Crystal record: La2Al2PbGe3 (P3m1)

This crystal was modelled from LaAlGe2 (P-3m1; itself a constructed crystal) by replacing 25% of the Ge by Pb in an ordered pattern.

Method
We optimised the atoms and lattice with plane-wave PBEsol in our DFT code, keeping the symmetry. For comparison we relaxed it with the machine-learned potential SevenNet-0 and r2SCAN (our DFT code).

Computing times, on virtual CPUs of a shared AMD EPYC server
Method | k-points | One run
PBEsol (our DFT code) | 11×11×4 | 64 s on 1 CPU
r2SCAN (our DFT code) | 11×11×4 | 58 s on 1 CPU
OFR2 (VASP) | 11×11×4 | not given
SevenNet-0 | n/a | under 1 s on 1 CPU
One run is the wall time to compute the 8-atom cell from scratch, at fixed geometry with those k-points, plus any analysis of its bands, orbitals and charges, which differs between methods.

The density of states is a broadened average over interpolated bands, and can be 20% or more from the value at the Fermi level itself.

Structure
data_La2Al2PbGe3
_symmetry_space_group_name_H-M 'P3m1'
_symmetry_Int_Tables_number 156
_cell_length_a 4.432
_cell_length_b 4.432
_cell_length_c 11.436
_cell_angle_alpha 90
_cell_angle_beta 90
_cell_angle_gamma 120
loop_
_atom_site_label
_atom_site_fract_x
_atom_site_fract_y
_atom_site_fract_z
Al1 0.3333 0.6667 0.4169
Al2 0.6667 0.3333 0.5879
Pb1 0.3333 0.6667 0.0342
Ge1 0.6667 0.3333 0.9454
Ge2 0.3333 0.6667 0.6389
Ge3 0.6667 0.3333 0.3664
La1 0 0 0.2161
La2 0 0 0.7942

Stability
At 0 K, PBEsol finds no imaginary vibration at the zone centre, though SevenNet-0 finds it unstable, with imaginary vibration in a supercell of 32 atoms (down to 41i cm⁻¹). Its PBEsol energy of mixing from LaAlGe2 and LaAlPb2 in the P-3m1 structure is +39 meV/atom.

Properties
Property | PBEsol | SevenNet-0 | r2SCAN
Formation energy (eV/atom) | −0.452 | −0.473 | −0.507
Volume per atom (Å³) | 24.31 | 25.55 | 25.11
Bulk modulus (GPa) | 64 | 52 | 61
Density of states within 0.4 eV of E_F (states/eV per atom) | 0.52 | n/a | 0.53
Shear modulus (GPa) | 20 | 9 | 18

It has no band gap in PBEsol.